Relaxed structures from a DFT study of these cases:
- the reaction O-H* + Hf(NMe2)4 → O-Hf(NMe2)3* + HNMe2 (Hf(NMe2)4 = tetrakis(dimethylamido)hafnium) at a full inhibitor layer of (dimethylamino)trimethylsilane (bound by SiMe3(NMe2) + H* → SiC3H9* + C2H7N; 3.4 per nm²), less one molecule per cell, on amorphous TiO2 with 4.1 OH per nm²
- tetrakis(dimethylamido)hafnium adsorbed on a full inhibitor layer of (dimethylamino)trimethylsilane (bound by SiMe3(NMe2) + H* → SiC3H9* + C2H7N; 3.4 per nm²), less one molecule per cell, on amorphous TiO2 with 4.1 OH per nm²
- the reaction O-[C3H9Si]* + Hf(NMe2)4 → O-Hf(NMe2)3* + [C3H9Si]NMe2 (Hf(NMe2)4 = tetrakis(dimethylamido)hafnium) at a full inhibitor layer of (dimethylamino)trimethylsilane (bound by SiMe3(NMe2) + H* → SiC3H9* + C2H7N; 3.4 per nm²), less one molecule per cell, on amorphous TiO2 with 4.1 OH per nm²
- the reaction O-[C3H9Si]* + Hf(NMe2)4 → O-Hf(NMe2)3* + [C3H9Si]NMe2 (Hf(NMe2)4 = tetrakis(dimethylamido)hafnium) at a full inhibitor layer of (dimethylamino)trimethylsilane (bound by SiMe3(NMe2) + H* → SiC3H9* + C2H7N; 3.4 per nm²) on amorphous TiO2 with 4.1 OH per nm²
- tetrakis(dimethylamido)hafnium adsorbed on a full inhibitor layer of (dimethylamino)trimethylsilane (bound by SiMe3(NMe2) + H* → SiC3H9* + C2H7N; 3.4 per nm²) on amorphous TiO2 with 4.1 OH per nm²

They can include metastable forms and reference structures, such as a clean host or a free molecule. Learned potentials proposed many of the starting structures, and made any amorphous part.

A slab (C23H70HfN4O75Si5Ti36), relaxed in r2SCAN+rVV10 with the first 47 atoms held:
214
Lattice="13 0 0 -6.5 11.2583 0 0 0 32.5" pbc="T T F"
O 7.145 3.862 6
O -3.152 5.491 6.403
O 4.19 3.112 6.476
O 3.922 0.177 6.751
Ti 8.773 4.061 6.781
O -2.293 8.465 6.923
O 9.6 2.466 7.042
Ti 5.65 3.967 7.07
Ti -2.344 6.75 7.476
Ti 3.905 1.723 7.724
O 5.365 5.664 7.66
Ti -2.189 10.043 7.885
O -0.652 6.258 7.987
Ti 9.406 1.253 8.396
O 8.118 4.448 8.43
O 4.618 8.38 8.356
O 4.009 11.092 8.418
O 5.609 2.754 8.466
O 7.615 0.843 8.588
O 2.293 1.978 8.579
O -0.467 9.516 8.633
O -3.709 9.711 8.83
Ti 5.281 6.845 9.042
O 4.681 0.531 9.054
O -3.212 6.684 9.059
O 7.301 7.459 9.077
O 1.489 4.777 9.332
O 6.505 10.214 9.358
Ti 4.756 9.804 9.48
Ti 6.247 1.338 9.596
Ti 8.244 5.801 9.605
Ti 0.101 5.889 9.558
Ti -5.105 9.102 9.731
O 9.809 2.031 9.945
O 3.756 6.204 9.909
Ti 1.299 1.832 10.098
Ti 0.307 9.35 10.187
O 2.165 9.78 10.227
O -0.526 1.768 10.281
O 6.402 5.481 10.282
O 0.693 7.411 10.531
Ti 2.87 4.807 10.566
O -1.097 5.112 10.661
O 4.293 3.589 10.766
O 5.373 8.192 10.752
O -0.17 11.157 10.923
O 1.778 0.325 10.963
O 6.778 2.585 11.072
Ti 10.979 1.405 11.2
O 8.9 5.045 11.153
O 1.816 3.072 11.342
O -1.376 8.971 11.259
O 4.44 10.672 11.293
O -4.339 8.806 11.425
Ti 5.803 4.253 11.45
Ti -2.456 4.946 11.835
Ti 2.687 10.107 11.955
O 8.878 0.708 12.063
O 10.751 3.064 12.096
O 1.924 5.516 12.086
Ti 1.486 7.284 12.307
Ti 5.068 7.484 12.337
Ti -2.778 8.588 12.342
O 4.631 5.587 12.439
O 3.115 8.077 12.364
O 0.936 9.359 12.44
O -2.438 6.758 12.549
Ti 7.57 1.815 12.623
Ti -0.699 10.478 12.654
O -2.671 10.66 12.73
Ti -4.377 11.256 12.702
O 6.802 6.951 12.954
O 11.838 1.167 13.107
Ti 1.791 3.301 13.195
O 6.246 3.913 13.343
O 6.414 0.702 13.504
O -5.673 10.239 13.509
O 2.027 1.553 13.595
O 5.373 8.835 13.581
O 8.505 2.798 13.8
O -2.273 4.721 13.792
Ti -1.534 2.974 13.888
O 0.188 3.637 13.924
O 0.519 6.931 13.922
O -1.251 9.123 13.915
O 3.443 10.433 13.935
Ti 5.373 10.744 13.873
H 0.233 6.01 14.03
Ti 7.277 8.287 14.032
O -3.829 8.138 14.071
O 3.207 3.923 14.165
Ti 4.722 4.847 14.206
Ti -2.984 6.41 14.426
Ti 7.595 3.967 14.928
O 8.472 5.524 15.005
O 4.405 6.413 15.053
Ti -0.483 8.314 15.303
O 1.266 9.006 15.42
H 4.341 1.462 15.543
O 10.859 2.438 15.489
O -1.667 6.816 15.526
Ti 2.746 9.961 15.587
O 5.761 11.053 15.568
O 6.752 7.954 15.746
H -3.964 10.885 15.695
O 5.791 4.163 15.771
H 1.049 2.312 16.002
H 5.924 1.078 16.232
Ti 5.084 7.527 16.336
O 8.15 3.073 16.414
O 3.966 8.928 16.439
O 9.021 0.25 16.514
C 4.949 1.521 16.451
H 2.731 3.883 16.547
H -4.562 9.446 16.544
C -4.511 10.534 16.572
Ti 9.552 1.978 16.677
Si 0.34 0.102 16.819
O -1.04 9.138 16.812
C 0.619 1.93 16.929
Si 5.096 3.276 17.043
H -0.294 2.484 17.139
H 4.469 0.893 17.206
C 3.425 4.03 17.373
H -3.9 10.802 17.441
H 3.511 5.098 17.571
H 1.335 2.125 17.729
H -2.562 5.397 17.66
O 5.109 6.859 18.016
H 1.164 7.399 18.085
H 8.787 5.105 18.21
O 10.179 2.319 18.329
H 2.989 3.569 18.263
H -0.359 6.534 18.342
H 5.956 9.631 18.341
Si -0.716 8.992 18.426
H 1.223 10.559 18.434
C 6.048 10.718 18.368
H 7.018 2.752 18.528
C 9.827 5.166 18.539
H 5.051 11.139 18.515
C 6.129 3.377 18.59
C 0.234 7.394 18.663
H 6.439 4.402 18.801
H 6.232 0.119 18.892
H -3.052 8.287 18.864
H -0.164 3.925 18.986
C 0.297 10.447 19.002
H 3.095 8.768 19.058
H -3.086 6.012 19.228
H -6.338 10.978 19.235
H 5.525 3.026 19.434
Si 10.387 3.596 19.372
C -2.335 8.951 19.352
H -2.779 9.949 19.389
Si 4.817 7.082 19.642
H 3.025 0.921 19.664
H 0.507 7.239 19.711
C -0.814 3.72 19.839
C 3.749 8.593 19.915
H 1.588 1.917 19.965
H 2.872 5.568 19.958
H 7.039 8.099 20.059
H 4.33 9.502 20.072
H 0.56 10.337 20.058
H 4.383 4.675 20.185
H -0.474 2.794 20.312
H 7.088 6.354 20.325
C 2.572 1.639 20.37
H 3.193 2.543 20.356
C 3.888 5.629 20.356
H -2.2 8.614 20.384
C 6.482 7.252 20.468
H -0.681 4.53 20.561
H 8.324 3.221 20.689
H 3.113 8.443 20.791
C 9.392 3.253 20.907
H 6.502 1.681 21.005
H -4.493 10.392 21.106
H 9.673 2.293 21.349
H 3.81 5.766 21.439
H 0.605 0.142 21.498
H 6.372 7.413 21.545
N 2.477 1.107 21.712
H 9.559 4.029 21.659
H 6.402 4.14 21.678
C -4.852 11.184 21.78
H 5.536 0.537 21.94
C 6.14 1.449 22.017
H 1.13 3.936 21.963
H 7.024 1.215 22.63
N 5.36 2.532 22.584
H 1.581 5.52 22.61
C 6.108 3.766 22.67
H -4.857 10.781 22.795
C 1.354 4.477 22.883
H 5.508 4.544 23.15
Hf 3.455 2.128 23.176
H 7.033 3.639 23.252
H 0.438 4.496 23.496
N 2.457 3.854 23.575
H 3.176 5.587 24.565
H 5.453 0.242 24.691
N 3.489 0.961 24.842
C 2.831 4.564 24.781
C 4.584 0.165 25.349
H 1.517 1.519 25.315
H 3.648 4.047 25.299
H -2.188 10.36 25.426
H 1.994 4.643 25.492
C 2.327 0.893 25.704
H -4.559 11.124 25.789
H 4.896 0.492 26.352
H 2.552 1.241 26.724

A slab (C23H70HfN4O75Si5Ti36), relaxed in r2SCAN+rVV10 with the first 47 atoms held:
214
Lattice="13 0 0 -6.5 11.2583 0 0 0 32.5" pbc="T T F"
O 7.145 3.862 6
O -3.152 5.491 6.403
O 4.19 3.112 6.476
O 3.922 0.177 6.751
Ti 8.773 4.061 6.781
O -2.293 8.465 6.923
O 9.6 2.466 7.042
Ti 5.65 3.967 7.07
Ti -2.344 6.75 7.476
Ti 3.905 1.723 7.724
O 5.365 5.664 7.66
Ti -2.189 10.043 7.885
O -0.652 6.258 7.987
Ti 9.406 1.253 8.396
O 8.118 4.448 8.43
O 4.618 8.38 8.356
O 4.009 11.092 8.418
O 5.609 2.754 8.466
O 7.615 0.843 8.588
O 2.293 1.978 8.579
O -0.467 9.516 8.633
O -3.709 9.711 8.83
Ti 5.281 6.845 9.042
O 4.681 0.531 9.054
O -3.212 6.684 9.059
O 7.301 7.459 9.077
O 1.489 4.777 9.332
O 6.505 10.214 9.358
Ti 4.756 9.804 9.48
Ti 6.247 1.338 9.596
Ti 8.244 5.801 9.605
Ti 0.101 5.889 9.558
Ti -5.105 9.102 9.731
O 9.809 2.031 9.945
O 3.756 6.204 9.909
Ti 1.299 1.832 10.098
Ti 0.307 9.35 10.187
O 2.165 9.78 10.227
O -0.526 1.768 10.281
O 6.402 5.481 10.282
O 0.693 7.411 10.531
Ti 2.87 4.807 10.566
O -1.097 5.112 10.661
O 4.293 3.589 10.766
O 5.373 8.192 10.752
O -0.17 11.157 10.923
O 1.778 0.325 10.963
O 6.778 2.585 11.074
Ti 10.977 1.404 11.201
O 8.9 5.041 11.151
O 1.814 3.072 11.344
O -1.378 8.969 11.252
O 4.438 10.673 11.29
O -4.34 8.812 11.427
Ti 5.802 4.255 11.451
Ti -2.456 4.944 11.835
Ti 2.687 10.109 11.956
O 8.877 0.71 12.061
O 10.752 3.063 12.097
O 1.923 5.517 12.083
Ti 1.486 7.284 12.306
Ti 5.068 7.485 12.338
Ti -2.773 8.586 12.338
O 4.631 5.587 12.437
O 3.114 8.077 12.364
O 0.933 9.361 12.437
O -2.442 6.757 12.546
Ti 7.571 1.817 12.625
Ti -0.699 10.482 12.652
O -2.668 10.665 12.724
Ti -4.375 11.255 12.701
O 6.802 6.955 12.948
O 11.836 1.166 13.11
Ti 1.788 3.298 13.197
O 6.243 3.913 13.345
O 6.416 0.702 13.504
O -5.673 10.243 13.515
O 2.028 1.551 13.594
O 5.374 8.84 13.58
O 8.502 2.801 13.803
O -2.274 4.722 13.791
Ti -1.537 2.973 13.891
O 0.184 3.635 13.926
O 0.515 6.928 13.918
O -1.255 9.113 13.9
O 3.442 10.435 13.935
Ti 5.376 10.747 13.883
H 0.233 6.005 14.029
Ti 7.279 8.292 14.027
O -3.829 8.138 14.072
O 3.205 3.924 14.163
Ti 4.719 4.847 14.205
Ti -2.988 6.41 14.425
Ti 7.59 3.97 14.93
O 8.468 5.526 15.004
O 4.404 6.422 15.037
Ti -0.489 8.311 15.293
O 1.259 9.003 15.412
H 4.3 1.488 15.515
O 10.855 2.442 15.494
O -1.668 6.812 15.522
Ti 2.737 9.964 15.584
O 5.763 11.066 15.577
O 6.754 7.962 15.741
H -3.988 10.857 15.735
O 5.784 4.166 15.775
H 1.132 2.298 16.051
H 5.883 1.085 16.194
Ti 5.081 7.538 16.319
C 4.91 1.531 16.422
O 8.143 3.078 16.418
O 3.962 8.938 16.434
O 9.007 0.256 16.503
H 2.722 3.918 16.555
H -4.594 9.44 16.612
C -4.535 10.527 16.62
Ti 9.543 1.981 16.678
Si 0.323 0.115 16.844
O -1.055 9.143 16.794
C 0.632 1.938 16.951
Si 5.079 3.275 17.04
H -0.279 2.516 17.095
H 4.43 0.894 17.169
C 3.422 4.054 17.378
H -3.922 10.81 17.482
H 3.527 5.122 17.572
H -2.617 5.39 17.69
H 1.298 2.126 17.797
O 5.113 6.863 17.993
H 1.09 7.331 18.043
O 10.162 2.313 18.335
H 2.982 3.605 18.271
H 8.746 5.091 18.275
H -0.451 6.512 18.335
Si -0.741 8.977 18.407
H 5.882 9.668 18.359
C 5.993 10.753 18.385
H 6.997 2.683 18.505
H 1.264 10.451 18.453
H 5.001 11.192 18.511
C 6.116 3.317 18.59
C 9.793 5.153 18.581
C 0.172 7.357 18.639
H 6.297 0.098 18.796
H 6.442 4.329 18.839
H -3.081 8.292 18.823
H -0.213 3.941 18.939
C 0.308 10.408 18.978
H 2.99 8.637 19.116
H -3.106 5.994 19.273
C -2.367 8.952 19.323
H 6.592 11.007 19.264
H 5.507 2.946 19.422
Si 10.37 3.577 19.392
H -2.809 9.95 19.366
H 3.283 1.564 19.461
Si 4.845 7.078 19.622
H 0.461 7.201 19.683
C -0.817 3.695 19.814
C 3.722 8.542 19.922
H 2.925 5.564 20.05
H 7.049 8.161 19.95
H 4.25 9.492 19.999
H 0.517 10.336 20.05
H 4.435 4.645 20.111
H -0.449 2.75 20.224
H 1.897 2.31 20.28
H 7.151 6.429 20.268
H 2.163 0.555 20.384
C 2.663 1.538 20.373
C 3.975 5.6 20.354
C 6.524 7.315 20.402
H -2.241 8.602 20.352
H -0.646 4.473 20.563
H 8.307 3.103 20.669
H 5.25 0.874 20.842
C 9.365 3.213 20.919
H 3.167 8.385 20.852
H 9.694 2.288 21.399
H 4.001 5.699 21.444
H 6.441 7.508 21.475
N 3.455 1.754 21.557
C 4.538 0.794 21.675
H 9.453 4.021 21.651
H -2.331 11.015 21.697
H 6.123 3.3 21.959
H 6.368 5.028 22.234
H 0.695 5.716 22.209
H 5.102 0.954 22.603
H -0.475 3.527 22.707
C 6.15 4.071 22.733
H 2.314 5.949 22.878
C 1.36 5.444 23.043
N 1.542 4.014 23.139
Hf 3.267 2.925 23.206
H 6.997 3.85 23.399
N 4.896 4.115 23.449
H 0.443 2.258 23.525
C 0.298 3.341 23.466
H 2.211 0.114 23.651
H 0.913 5.859 23.96
H 5.037 6.145 24.035
H -0.105 3.672 24.436
C 4.878 5.144 24.466
C 2.5 0.329 24.684
N 3.116 1.634 24.782
H 3.912 5.166 24.985
H -3.316 10.789 25.009
H 5.658 4.988 25.227
H 1.596 0.252 25.308
C 3.56 1.913 26.13
H 4.032 2.897 26.189
H 4.297 1.175 26.48
H 2.724 1.901 26.847

A slab (C23H70HfN4O75Si5Ti36), relaxed in r2SCAN+rVV10 with the first 47 atoms held:
214
Lattice="13 0 0 -6.5 11.2583 0 0 0 32.5" pbc="T T F"
O 7.145 3.862 6
O -3.152 5.491 6.403
O 4.19 3.112 6.476
O 3.922 0.177 6.751
Ti 8.773 4.061 6.781
O -2.293 8.465 6.923
O 9.6 2.466 7.042
Ti 5.65 3.967 7.07
Ti -2.344 6.75 7.476
Ti 3.905 1.723 7.724
O 5.365 5.664 7.66
Ti -2.189 10.043 7.885
O -0.652 6.258 7.987
Ti 9.406 1.253 8.396
O 8.118 4.448 8.43
O 4.618 8.38 8.356
O 4.009 11.092 8.418
O 5.609 2.754 8.466
O 7.615 0.843 8.588
O 2.293 1.978 8.579
O -0.467 9.516 8.633
O -3.709 9.711 8.83
Ti 5.281 6.845 9.042
O 4.681 0.531 9.054
O -3.212 6.684 9.059
O 7.301 7.459 9.077
O 1.489 4.777 9.332
O 6.505 10.214 9.358
Ti 4.756 9.804 9.48
Ti 6.247 1.338 9.596
Ti 8.244 5.801 9.605
Ti 0.101 5.889 9.558
Ti -5.105 9.102 9.731
O 9.809 2.031 9.945
O 3.756 6.204 9.909
Ti 1.299 1.832 10.098
Ti 0.307 9.35 10.187
O 2.165 9.78 10.227
O -0.526 1.768 10.281
O 6.402 5.481 10.282
O 0.693 7.411 10.531
Ti 2.87 4.807 10.566
O -1.097 5.112 10.661
O 4.293 3.589 10.766
O 5.373 8.192 10.752
O -0.17 11.157 10.923
O 1.778 0.325 10.963
O 6.778 2.585 11.074
Ti 10.979 1.404 11.2
O 8.901 5.041 11.151
O 1.816 3.074 11.34
O -1.376 8.968 11.257
O 4.439 10.671 11.294
O -4.339 8.805 11.423
Ti 5.802 4.254 11.451
Ti -2.456 4.944 11.834
Ti 2.686 10.108 11.956
O 8.877 0.708 12.062
O 10.751 3.063 12.095
O 1.925 5.516 12.086
Ti 1.486 7.285 12.307
Ti 5.071 7.486 12.339
Ti -2.777 8.585 12.338
O 4.634 5.589 12.44
O 3.115 8.077 12.366
O 0.935 9.36 12.439
O -2.441 6.757 12.545
Ti 7.568 1.813 12.624
Ti 2.122 0 12.702
Ti -0.703 10.477 12.654
O -2.671 10.663 12.725
O 6.802 6.956 12.955
O 11.839 1.166 13.106
Ti 1.794 3.305 13.192
O 6.246 3.913 13.345
O 6.413 0.702 13.502
O -5.675 10.242 13.508
O 2.028 1.557 13.591
O 5.373 8.838 13.586
O 8.504 2.798 13.801
O -2.275 4.721 13.792
Ti -1.532 2.973 13.885
O 0.187 3.64 13.917
O 0.511 6.93 13.914
O -1.252 9.119 13.906
O 3.441 10.434 13.941
Ti 5.372 10.746 13.878
H 0.234 6.007 14.028
Ti 7.277 8.292 14.037
O -3.83 8.138 14.07
O 3.211 3.925 14.162
Ti 4.725 4.849 14.207
Ti -2.985 6.409 14.425
Ti 7.599 3.968 14.928
O 8.473 5.528 15.004
O 4.407 6.421 15.048
Ti -0.49 8.312 15.299
O 1.262 8.989 15.426
O 10.858 2.428 15.483
O -1.667 6.814 15.526
H 4.409 1.446 15.568
Ti 2.738 9.957 15.591
H -3.954 10.958 15.637
O 5.767 11.061 15.571
O 5.797 4.17 15.773
O 6.757 7.962 15.753
H 1.01 2.365 15.987
H 5.984 1.088 16.29
Ti 5.083 7.534 16.333
O 8.159 3.079 16.417
O 3.97 8.938 16.442
O 9.002 0.249 16.507
C 5.001 1.525 16.485
H 2.746 3.847 16.547
H -4.516 9.498 16.476
C -4.482 10.587 16.517
Ti 9.554 1.971 16.672
Si 0.363 0.13 16.801
O -1.07 9.148 16.794
C 0.611 1.962 16.918
Si 5.119 3.289 17.056
H 4.514 0.904 17.242
H -0.306 2.496 17.161
C 3.436 4.02 17.371
H -3.861 10.852 17.379
H 3.505 5.093 17.549
H 1.344 2.158 17.703
H -2.635 5.382 17.799
O 5.096 6.85 18.007
H 1.016 7.306 18.06
O 10.203 2.289 18.32
H 3.006 3.569 18.269
H -0.533 6.489 18.302
H 6.01 9.655 18.343
H 8.735 5.03 18.371
Si -0.821 8.949 18.414
C 6.122 10.74 18.373
H 7.057 2.826 18.541
H 1.144 10.473 18.523
C 6.148 3.423 18.603
C 0.086 7.325 18.639
H 5.143 11.186 18.562
C 9.78 5.103 18.682
H 6.425 4.458 18.815
H -3.163 8.214 18.757
H 6.157 0.059 18.946
H -0.179 3.929 19.051
C 0.196 10.373 19.059
H -6.224 10.983 19.215
H 2.71 8.392 19.31
C -2.479 8.894 19.271
H -2.945 9.882 19.291
H 5.555 3.054 19.446
Si 10.387 3.508 19.431
H -3.137 5.922 19.402
H 4.063 9.501 19.519
Si 4.783 7.095 19.624
H 3.026 0.83 19.731
H 0.351 7.143 19.685
H 1.728 2.029 19.883
C -0.814 3.655 19.896
C 3.644 8.554 19.854
H 2.896 5.512 19.953
H 6.967 8.203 20.045
H 0.424 10.242 20.121
H 3.391 2.471 20.292
H -0.44 2.716 20.314
H 4.434 4.69 20.254
H 7.072 6.465 20.325
H -2.377 8.558 20.307
C 2.654 1.664 20.352
C 3.898 5.631 20.372
C 6.434 7.343 20.458
H 8.339 2.955 20.699
H -0.699 4.428 20.661
C 9.399 3.047 20.94
H 3.391 8.651 20.914
H 6.418 1.633 21.044
H 9.734 2.09 21.347
H -4.659 10.546 21.28
H 3.785 5.807 21.446
H 0.511 0.445 21.462
H 6.313 7.507 21.532
H 6.471 4.127 21.637
N 2.444 1.269 21.727
H 9.498 3.801 21.726
C 1.508 0.174 21.845
H 1.219 4.118 22.008
H 5.438 0.576 22.062
C 6.078 1.469 22.076
N 5.354 2.609 22.606
C 6.152 3.812 22.643
H 6.969 1.229 22.677
H 1.664 5.674 22.725
H -5.106 11.135 22.89
C 1.421 4.625 22.953
H 5.579 4.633 23.079
Hf 3.454 2.227 23.215
H 7.066 3.675 23.24
H 0.488 4.631 23.54
N 2.496 3.966 23.656
H 3.193 5.658 24.728
H 5.445 0.336 24.778
N 3.473 1.04 24.869
C 2.833 4.631 24.898
H 1.484 1.588 25.281
C 4.552 0.239 25.399
H 3.626 4.089 25.426
H -2.215 10.43 25.442
H 1.97 4.695 25.579
C 2.278 0.949 25.683
H -4.614 11.178 25.724
H 4.823 0.544 26.422
H 2.463 1.268 26.72

A slab (C15H46O75Si5Ti36), relaxed in r2SCAN+rVV10 with the first 47 atoms held:
177
Lattice="13 0 0 -6.5 11.2583 0 0 0 30" pbc="T T F"
O 7.145 3.862 6
O -3.152 5.491 6.403
O 4.19 3.112 6.476
O 3.922 0.177 6.751
Ti 8.773 4.061 6.781
O -2.293 8.465 6.923
O 9.6 2.466 7.042
Ti 5.65 3.967 7.07
Ti -2.344 6.75 7.475
Ti 3.905 1.723 7.724
O 5.365 5.664 7.66
Ti -2.189 10.043 7.885
O -0.652 6.258 7.987
Ti 9.406 1.253 8.396
O 8.118 4.448 8.43
O 4.618 8.38 8.356
O 4.009 11.092 8.418
O 5.609 2.754 8.466
O 7.615 0.843 8.588
O 2.293 1.978 8.579
O -0.467 9.516 8.633
O -3.709 9.711 8.83
Ti 5.281 6.845 9.042
O 4.681 0.531 9.054
O -3.212 6.684 9.059
O 7.301 7.459 9.077
O 1.489 4.777 9.332
O 6.505 10.214 9.357
Ti 4.756 9.804 9.48
Ti 6.247 1.338 9.596
Ti 8.244 5.801 9.605
Ti 0.101 5.889 9.558
Ti -5.105 9.102 9.731
O 9.809 2.031 9.945
O 3.756 6.204 9.909
Ti 1.299 1.832 10.098
Ti 0.307 9.35 10.187
O 2.165 9.78 10.227
O -0.526 1.768 10.281
O 6.402 5.481 10.282
O 0.693 7.411 10.531
Ti 2.87 4.807 10.566
O -1.097 5.112 10.661
O 4.293 3.589 10.766
O 5.373 8.192 10.752
O -0.17 11.157 10.923
O 1.778 0.325 10.963
O 6.779 2.584 11.073
Ti 10.977 1.404 11.2
O 8.901 5.042 11.152
O 1.815 3.071 11.345
O -1.381 8.97 11.251
O 4.439 10.672 11.293
Ti 5.802 4.254 11.45
O -4.34 8.813 11.427
Ti -2.455 4.944 11.835
Ti 2.686 10.109 11.955
O 8.878 0.711 12.06
O 10.752 3.063 12.098
O 1.924 5.517 12.084
Ti 1.485 7.283 12.306
Ti 5.067 7.483 12.336
Ti -2.772 8.586 12.338
O 4.631 5.585 12.438
O 3.113 8.077 12.363
O 0.933 9.362 12.437
O -2.442 6.758 12.546
Ti 7.571 1.818 12.623
Ti -0.699 10.483 12.652
O -2.668 10.668 12.723
Ti -4.377 11.252 12.699
O 6.8 6.952 12.952
O 11.837 1.166 13.109
Ti 1.791 3.293 13.198
O 6.247 3.914 13.344
O 6.416 0.703 13.504
O -5.679 10.239 13.508
O 2.025 1.547 13.597
O 5.371 8.836 13.584
O 8.507 2.799 13.802
O -2.271 4.723 13.793
Ti -1.535 2.972 13.891
O 0.187 3.631 13.929
O 0.511 6.93 13.917
O -1.257 9.115 13.899
O 3.44 10.435 13.933
Ti 5.374 10.745 13.879
H 0.231 6.007 14.028
Ti 7.275 8.288 14.032
O -3.832 8.136 14.072
O 3.211 3.918 14.162
Ti 4.721 4.846 14.204
Ti -2.985 6.411 14.425
Ti 7.596 3.971 14.928
O 8.471 5.528 15.003
O 4.398 6.418 15.042
Ti -0.495 8.316 15.296
O 1.255 9.002 15.414
H 4.412 1.459 15.515
O 10.857 2.437 15.493
O -1.67 6.818 15.53
Ti 2.733 9.963 15.58
O 5.761 11.062 15.574
O 6.749 7.959 15.748
H -3.981 10.948 15.667
O 5.793 4.172 15.772
H 1.042 2.343 16.091
H 5.98 1.083 16.241
Ti 5.074 7.534 16.323
C 4.996 1.517 16.438
O 8.153 3.082 16.417
O 3.959 8.938 16.431
O 8.999 0.253 16.502
H -4.535 9.481 16.496
C -4.505 10.569 16.546
H 2.736 3.83 16.552
Ti 9.546 1.975 16.676
Si 0.336 0.103 16.829
O -1.065 9.163 16.789
C 0.586 1.931 16.992
Si 5.114 3.27 17.041
H 4.502 0.879 17.175
H -0.339 2.469 17.187
C 3.43 3.992 17.374
H -3.883 10.83 17.408
H 3.496 5.063 17.566
H 1.271 2.113 17.823
H -2.581 5.36 17.782
O 5.085 6.858 17.999
H 1.124 7.425 18.067
O 10.167 2.287 18.335
H 3.009 3.526 18.268
H 8.768 5.074 18.328
H -0.394 6.544 18.302
H 5.98 9.592 18.331
Si -0.773 8.997 18.407
C 6.062 10.679 18.373
H 7.049 2.794 18.523
H 1.15 10.575 18.457
H 5.062 11.089 18.53
C 6.139 3.387 18.592
C 0.189 7.406 18.638
C 9.809 5.116 18.657
H 6.415 4.42 18.811
H -3.098 8.24 18.776
H 6.155 0.123 18.916
H 3.14 8.844 19.016
C 0.22 10.452 19.017
H -0.223 3.926 19.1
H 6.675 10.933 19.243
C -2.411 8.912 19.297
H -2.883 9.896 19.349
H 5.551 3.009 19.434
Si 10.349 3.513 19.441
H -3.093 5.942 19.366
Si 4.788 7.086 19.621
H 0.455 7.241 19.686
C -0.854 3.61 19.934
H 2.82 5.596 19.896
C 3.745 8.615 19.897
H 7.051 8.016 20.018
H 4.34 9.5 20.121
H 0.478 10.328 20.073
H 4.31 4.689 20.182
H -0.487 2.643 20.284
C 3.823 5.652 20.325
H -2.29 8.549 20.321
H 7.015 6.286 20.36
C 6.45 7.216 20.458
H 8.248 3.01 20.653
H -0.721 4.333 20.743
H 3.061 8.447 20.733
C 9.301 3.102 20.926
H 9.616 2.158 21.377
H 3.711 5.816 21.401
H 6.339 7.429 21.524
H 9.382 3.881 21.689
